Relaxed point defects in KGe3AsP2 (Pmc21)

Each is one defect in a periodic cell, named by the atoms that it adds and removes. Nearby atoms may have rearranged, and its site needn't be the most stable one. Unless it was free, the lattice is the bulk crystal's, which may come from another functional.

Ga in place of one Ge atom (As8GaGe23K8P16, charge +1), relaxed in r2SCAN+rVV10:
56
Lattice="7.3852 9.1381 0 7.3852 -9.1381 0 7.3852 0 -10.5829" pbc="T T T"
As 16.603 3.737 -10.559
As 12.913 -5.397 -10.531
As 16.601 -5.4 -10.526
K 11.073 0.826 -10.475
As 12.91 3.74 -10.533
K 14.751 -8.321 -10.44
Ge 12.906 -3.103 -9.669
Ge 16.604 -3.099 -9.654
Ge 12.916 6.034 -9.672
Ge 16.607 6.032 -9.684
P 11.061 -2.544 -8.32
P 14.748 -2.512 -8.324
P 18.461 -2.518 -8.325
P 14.764 6.584 -8.321
Ge 11.054 -6.733 -7.554
Ge 14.773 2.398 -7.559
Ge 7.373 2.538 -7.409
Ge 11.072 2.524 -7.422
Ge 11.062 -4.328 -6.777
Ge 14.763 4.802 -6.774
Ge 14.771 -4.207 -6.702
Ge 11.052 4.919 -6.707
P 9.22 1.629 -6.265
P 12.906 -7.472 -6.197
P 12.924 1.666 -6.195
P 16.606 1.666 -6.188
As 9.22 -3.747 -5.253
K 7.382 -0.833 -5.254
As 12.882 -3.737 -5.22
K 11.055 -0.827 -5.247
K 14.757 -0.815 -5.228
As 12.939 5.394 -5.221
As 9.222 5.451 -5.189
K 11.071 8.318 -5.238
Ge 9.222 -6.032 -4.365
Ga 9.214 3.106 -4.369
Ge 12.913 -6.043 -4.347
Ge 12.911 3.091 -4.344
P 11.057 -6.601 -3.014
P 7.351 2.512 -3.029
P 11.081 2.514 -3.031
P 14.772 2.536 -3.016
Ge 3.678 -2.436 -2.263
Ge 7.373 -2.418 -2.257
Ge 11.067 -2.418 -2.258
Ge 7.369 6.705 -2.258
Ge 7.368 -4.819 -1.469
Ge 11.067 -4.818 -1.468
Ge 7.366 4.296 -1.498
Ge 11.071 4.295 -1.497
P 5.519 -1.68 -0.914
P 9.221 -1.685 -0.902
P 12.914 -1.673 -0.911
P 9.218 7.465 -0.924
K 7.374 0.841 -0.008
K 11.06 0.849 -0.019

Ga in place of one Ge atom (As8GaGe23K8P16, atomic moments summing to 0.6 μB), relaxed in r2SCAN+rVV10:
56
Lattice="7.3852 9.1381 0 7.3852 -9.1381 0 7.3852 0 -10.5829" pbc="T T T"
As 16.604 3.77 -10.571
K 14.755 -8.289 -10.489
As 12.907 -5.361 -10.539
As 16.602 -5.363 -10.534
K 11.072 0.858 -10.512
As 12.916 3.779 -10.54
Ge 12.911 -3.085 -9.653
Ge 16.606 6.045 -9.668
Ge 12.911 6.054 -9.652
Ge 16.602 -3.081 -9.633
P 11.062 -2.56 -8.298
P 14.747 -2.54 -8.289
P 18.458 -2.539 -8.291
P 14.763 6.574 -8.298
Ge 11.055 -6.782 -7.552
Ge 14.771 2.355 -7.555
Ge 7.367 2.435 -7.47
Ge 11.076 2.432 -7.475
Ge 11.064 -4.366 -6.782
Ge 14.759 4.768 -6.78
Ge 14.772 -4.3 -6.727
Ge 11.052 4.837 -6.73
P 12.898 -7.487 -6.173
P 9.221 1.615 -6.228
P 12.928 1.65 -6.174
P 16.604 1.653 -6.167
As 9.219 -3.768 -5.263
K 14.766 -0.86 -5.271
K 7.377 -0.849 -5.268
K 11.063 -0.847 -5.265
K 11.06 8.276 -5.276
As 12.891 -3.769 -5.238
As 9.22 5.403 -5.218
As 12.931 5.367 -5.238
Ge 9.219 -6.039 -4.352
Ga 9.217 3.081 -4.363
Ge 5.527 3.083 -4.335
Ge 12.91 3.081 -4.336
P 11.053 -6.576 -2.994
P 7.351 2.536 -3.004
P 11.085 2.536 -3.005
P 14.77 2.561 -2.995
Ge 3.684 -2.373 -2.267
Ge 11.061 -2.36 -2.251
Ge 7.369 6.766 -2.264
Ge 7.376 -2.359 -2.248
Ge 7.367 -4.772 -1.472
Ge 11.069 -4.772 -1.471
Ge 7.366 4.346 -1.508
Ge 11.072 4.345 -1.507
P 5.521 -1.654 -0.886
P 9.22 -1.655 -0.869
P 12.914 -1.654 -0.886
P 9.22 7.481 -0.9
K 7.372 0.879 -0.025
K 11.068 0.882 -0.032

Ga in place of one Ge atom (As16GaGe47K16P32, charge -1), relaxed in r2SCAN+rVV10:
112
Lattice="14.7705 0 0 7.3852 -9.1381 -10.5829 7.3852 9.1381 -10.5829" pbc="T T T"
Ge 14.769 2.265 -18.119
Ge 18.455 2.266 -18.12
Ge 22.15 2.264 -18.096
Ge 25.847 2.264 -18.099
P 16.614 1.57 -16.753
P 12.923 1.591 -16.72
P 20.305 1.591 -16.72
P 24.001 1.597 -16.706
As 12.918 -3.824 -15.854
As 20.303 -3.824 -15.853
As 23.996 -3.826 -15.855
K 11.083 -0.919 -15.881
K 14.783 -0.893 -15.874
K 18.445 -0.894 -15.875
K 22.147 -0.916 -15.881
As 16.611 -3.825 -15.849
Ge 12.933 3.036 -14.907
Ga 16.613 3.021 -14.927
Ge 20.292 3.036 -14.908
Ge 24 3.066 -14.918
P 14.767 -6.558 -13.553
P 22.152 -6.557 -13.55
P 11.064 2.581 -13.552
P 22.161 2.582 -13.554
P 11.073 -6.554 -13.547
P 18.459 -6.557 -13.549
P 14.746 2.547 -13.538
P 18.478 2.547 -13.538
Ge 11.078 -2.28 -12.811
Ge 14.776 -2.278 -12.816
Ge 18.463 -2.278 -12.816
Ge 22.164 -2.282 -12.813
Ge 11.083 6.849 -12.812
Ge 14.769 6.831 -12.825
Ge 18.472 6.828 -12.821
Ge 22.159 6.853 -12.814
Ge 11.08 -4.709 -12.068
Ge 14.775 -4.708 -12.084
Ge 18.468 -4.707 -12.078
Ge 22.162 -4.712 -12.073
Ge 11.085 4.418 -12.067
Ge 14.762 4.392 -12.093
Ge 18.48 4.388 -12.089
Ge 22.159 4.422 -12.072
P 9.233 -1.595 -11.418
P 12.928 -1.599 -11.425
P 16.618 -1.6 -11.419
P 20.311 -1.6 -11.427
P 9.233 7.54 -11.426
P 12.93 7.54 -11.428
P 16.618 7.53 -11.441
P 20.31 7.54 -11.429
K 7.388 -8.217 -10.583
K 11.08 -8.217 -10.582
K 14.772 -8.221 -10.583
K 18.465 -8.221 -10.583
As 9.235 -5.315 -10.55
As 12.936 -5.32 -10.564
As 16.62 -5.319 -10.567
As 20.312 -5.32 -10.563
K 11.088 0.928 -10.599
K 14.768 0.936 -10.611
K 18.471 0.936 -10.611
K 22.151 0.928 -10.599
As 16.62 3.813 -10.572
As 9.236 3.823 -10.549
As 12.928 3.828 -10.538
As 20.321 3.828 -10.54
Ge 9.233 -3.055 -9.617
Ge 12.921 -3.064 -9.633
Ge 16.617 -3.067 -9.628
Ge 20.318 -3.064 -9.635
Ge 9.233 6.081 -9.63
Ge 12.924 6.08 -9.632
Ge 16.618 6.065 -9.65
Ge 20.318 6.08 -9.633
P 7.379 -2.587 -8.254
P 11.09 -2.588 -8.255
P 14.77 -2.592 -8.257
P 18.47 -2.594 -8.261
P 14.779 6.549 -8.26
P 18.462 6.549 -8.264
P 11.08 6.556 -8.252
P 7.391 6.558 -8.249
Ge 7.382 2.268 -7.52
Ge 11.073 2.271 -7.523
Ge 14.766 2.265 -7.517
Ge 18.46 2.268 -7.521
Ge 7.398 -4.444 -6.773
Ge 11.05 -4.444 -6.772
Ge 14.757 -4.444 -6.783
Ge 18.466 -4.444 -6.784
Ge 7.382 4.704 -6.786
Ge 11.072 4.705 -6.787
Ge 14.765 4.701 -6.79
Ge 18.459 4.703 -6.79
P 5.538 1.59 -6.128
P 9.231 1.594 -6.129
P 12.917 1.59 -6.128
P 16.617 1.587 -6.127
As 5.533 -3.843 -5.264
As 9.223 -3.829 -5.258
As 12.915 -3.843 -5.264
As 16.61 -3.826 -5.28
K 7.403 -0.961 -5.307
K 11.056 -0.965 -5.308
K 3.702 -0.949 -5.297
K 14.757 -0.944 -5.296
Ge 5.534 3.059 -4.342
Ge 9.231 3.058 -4.342
Ge 12.92 3.059 -4.343
Ge 16.615 3.057 -4.342

One interstitial H atom (As8Ge24HK8P16, charge +1), loosely relaxed in r2SCAN+rVV10:
57
Lattice="7.3852 9.1381 0 7.3852 -9.1381 0 7.3852 0 -10.5829" pbc="T T T"
As 12.934 -5.373 -10.564
As 16.609 -5.372 -10.563
K 11.082 0.845 -10.56
K 18.46 0.845 -10.563
K 14.772 0.859 -10.571
As 12.916 3.756 -10.515
As 16.626 3.756 -10.514
Ge 9.232 -3.105 -9.626
Ge 12.912 -3.11 -9.641
Ge 16.634 -3.108 -9.64
Ge 12.924 6.032 -9.625
H 14.775 -7.053 -8.603
P 11.082 -2.592 -8.265
P 14.773 -2.567 -8.298
P 11.077 6.55 -8.262
P 14.77 6.541 -8.264
Ge 11.065 -6.812 -7.553
Ge 11.091 2.328 -7.552
Ge 14.771 2.29 -7.539
Ge 7.386 2.428 -7.095
Ge 11.066 -4.405 -6.768
Ge 11.09 4.735 -6.766
Ge 14.771 4.71 -6.781
Ge 14.774 -4.266 -6.708
P 12.911 1.591 -6.165
P 16.631 1.591 -6.163
P 12.858 -7.553 -6.089
P 9.299 1.586 -6.087
K 7.385 -0.944 -5.278
K 11.085 -0.94 -5.261
K 11.071 8.198 -5.261
As 9.221 -3.818 -5.249
As 12.899 -3.808 -5.211
K 14.767 -0.867 -5.233
As 9.261 5.333 -5.207
As 12.937 5.322 -5.249
Ge 9.239 -6.086 -4.366
Ge 12.92 3.052 -4.367
Ge 5.531 3.063 -4.288
Ge 9.243 3.065 -4.286
P 11.065 -6.604 -2.967
P 11.096 2.536 -2.967
P 14.771 2.571 -3.013
P 7.387 2.547 -2.948
Ge 3.705 -2.352 -2.232
Ge 11.071 -2.352 -2.23
Ge 7.385 -2.324 -2.245
Ge 7.387 6.768 -2.232
Ge 11.085 -4.771 -1.47
Ge 7.387 -4.746 -1.506
Ge 11.072 4.368 -1.47
Ge 7.385 4.366 -1.438
P 5.546 -1.657 -0.85
P 9.226 -1.659 -0.852
P 12.921 -1.677 -0.855
P 9.24 7.461 -0.857
K 7.386 -8.295 -0.245

One interstitial H atom (As8Ge24HK8P16, charge -1), loosely relaxed in r2SCAN+rVV10:
57
Lattice="7.3852 9.1381 0 7.3852 -9.1381 0 7.3852 0 -10.5829" pbc="T T T"
As 16.64 -5.3 -10.521
Ge 12.889 -3.131 -9.631
Ge 16.561 -3.021 -9.606
Ge 16.592 6.001 -9.643
Ge 12.802 5.949 -9.539
P 11.044 -2.639 -8.285
P 14.765 6.493 -8.3
P 14.698 -2.587 -8.242
P 18.163 -2.364 -8.026
Ge 11.096 2.378 -7.561
Ge 11.067 -6.89 -7.532
Ge 7.375 2.294 -7.544
Ge 14.774 2.274 -7.548
H 16.937 -2.013 -7.166
Ge 11.071 -4.46 -6.791
Ge 14.772 -4.423 -6.756
Ge 14.773 4.701 -6.8
Ge 11.029 4.808 -6.75
P 12.922 -7.575 -6.158
P 9.256 1.584 -6.215
P 12.918 1.609 -6.171
P 16.603 1.571 -6.147
K 7.406 -0.958 -5.379
K 14.789 -0.966 -5.362
As 12.907 -3.859 -5.255
As 9.232 -3.844 -5.275
K 11.087 -0.948 -5.311
As 12.929 5.328 -5.278
As 9.196 5.276 -5.172
K 11.062 8.248 -5.17
Ge 9.232 -6.1 -4.361
Ge 9.23 2.987 -4.374
Ge 12.926 3.059 -4.364
Ge 5.535 3.008 -4.348
P 7.39 -6.568 -2.984
P 11.06 -6.578 -2.972
P 7.393 2.499 -3.004
P 11.091 2.53 -2.998
Ge 7.378 6.837 -2.253
Ge 3.697 -2.337 -2.224
Ge 7.384 -2.3 -2.247
Ge 11.111 -2.296 -2.218
Ge 7.402 4.377 -1.562
Ge 7.41 -4.73 -1.493
Ge 11.107 -4.734 -1.484
Ge 11.08 4.367 -1.516
P 9.233 -1.618 -0.863
P 5.538 -1.657 -0.836
P 12.947 -1.709 -0.791
P 9.236 7.471 -0.848
As 5.599 3.734 -0.058
K 7.392 -8.27 -0.022
As 5.548 -5.376 -0.01
K 3.703 0.904 -0.02
K 7.385 0.889 -0.025
K 11.114 0.856 -0.016
As 9.232 3.758 -0.018

One interstitial H atom (As8Ge24HK8P16, atomic moments summing to 0.5 μB), loosely relaxed in r2SCAN+rVV10:
57
Lattice="7.3852 9.1381 0 7.3852 -9.1381 0 7.3852 0 -10.5829" pbc="T T T"
K 14.784 -8.222 -10.579
As 12.924 -5.345 -10.576
As 12.917 3.806 -10.563
As 16.622 3.794 -10.562
As 16.613 -5.29 -10.543
Ge 9.241 -3.087 -9.643
Ge 12.901 -3.065 -9.647
Ge 16.691 -3.021 -9.644
Ge 12.962 6.058 -9.629
P 11.065 -2.56 -8.28
P 11.136 6.581 -8.261
P 14.798 6.554 -8.271
P 14.995 -2.438 -8.12
Ge 11.085 -6.811 -7.536
Ge 11.08 2.339 -7.539
Ge 14.78 2.301 -7.532
Ge 7.391 2.391 -7.549
H 16.046 -1.84 -7.295
Ge 11.083 -4.385 -6.792
Ge 14.778 4.727 -6.782
Ge 11.076 4.757 -6.758
Ge 14.819 -4.338 -6.713
P 12.945 -7.479 -6.162
P 9.223 1.64 -6.178
P 12.923 1.627 -6.156
P 16.63 1.625 -6.147
As 9.235 -3.791 -5.272
As 12.922 -3.761 -5.261
K 7.386 -0.891 -5.312
K 11.056 -0.896 -5.344
As 12.938 5.341 -5.255
K 11.087 8.244 -5.323
As 9.267 5.336 -5.171
K 14.759 -0.813 -5.128
Ge 9.238 -6.048 -4.354
Ge 12.927 -6.034 -4.353
Ge 9.246 3.05 -4.339
Ge 12.934 3.073 -4.349
P 7.401 -6.542 -2.978
P 11.08 -6.525 -2.979
P 7.38 2.577 -2.986
P 11.096 2.56 -2.978
Ge 11.099 -2.264 -2.253
Ge 3.7 -2.308 -2.247
Ge 7.389 -2.281 -2.24
Ge 7.385 6.819 -2.218
Ge 7.383 -4.705 -1.491
Ge 11.077 -4.689 -1.492
Ge 7.385 4.398 -1.489
Ge 11.082 4.4 -1.498
P 5.536 -1.609 -0.863
P 9.244 -1.586 -0.87
P 9.245 7.505 -0.856
P 12.936 -1.616 -0.836
K 3.687 0.922 -0.016
K 7.371 0.915 -0.016
K 11.089 0.912 -0.001
